Relaxed crystal structures

Rb2Pb(SeO3)2 (R-3m), relaxed in r2SCAN:
{"group": "R-3m", "cell": {"a": 5.964, "c": 20.375}, "sites": [["Rb", "6c", 0, 0, 0.1978], ["Pb", "3a", 0, 0, 0], ["Se", "6c", 0, 0, 0.3827], ["O", "18h", 0.1496, 0.8504, 0.5827]]}

Rb2In2HfO6 (C2/m), relaxed in r2SCAN:
{"group": "C2/m", "cell": {"a": 5.663, "b": 9.773, "c": 6.886, "beta": 106.86}, "sites": [["Hf", "2a", 0, 0, 0], ["In", "4g", 0, 0.3345, 0], ["Rb", "4h", 0, 0.1696, 0.5], ["O", "4i", 0.7395, 0, 0.1652], ["O", "8j", 0.2166, 0.1618, 0.166]]}

Rb2ScInO4 (C2/m), relaxed in r2SCAN:
{"group": "C2/m", "cell": {"a": 12.962, "b": 3.291, "c": 5.727, "beta": 98.27}, "sites": [["In", "2a", 0, 0, 0], ["Sc", "2d", 0, 0.5, 0.5], ["Rb", "4i", 0.2515, 0, 0.7508], ["O", "4i", 0.0856, 0, 0.3721], ["O", "4i", 0.5864, 0, 0.8557]]}

Rb2ScInO4 (Pm), relaxed in r2SCAN:
{"group": "Pm", "cell": {"a": 5.703, "b": 3.279, "c": 6.745, "beta": 106.03}, "sites": [["In", "1a", 0, 0, 0], ["Sc", "1b", 0.5004, 0.5, 0.0027], ["Rb", "1a", 0.1702, 0, 0.5056], ["Rb", "1b", 0.6718, 0.5, 0.5124], ["O", "1a", 0.3991, 0, 0.1713], ["O", "1a", 0.5999, 0, 0.8298], ["O", "1b", 0.8849, 0.5, 0.1722], ["O", "1b", 0.1161, 0.5, 0.8267]]}
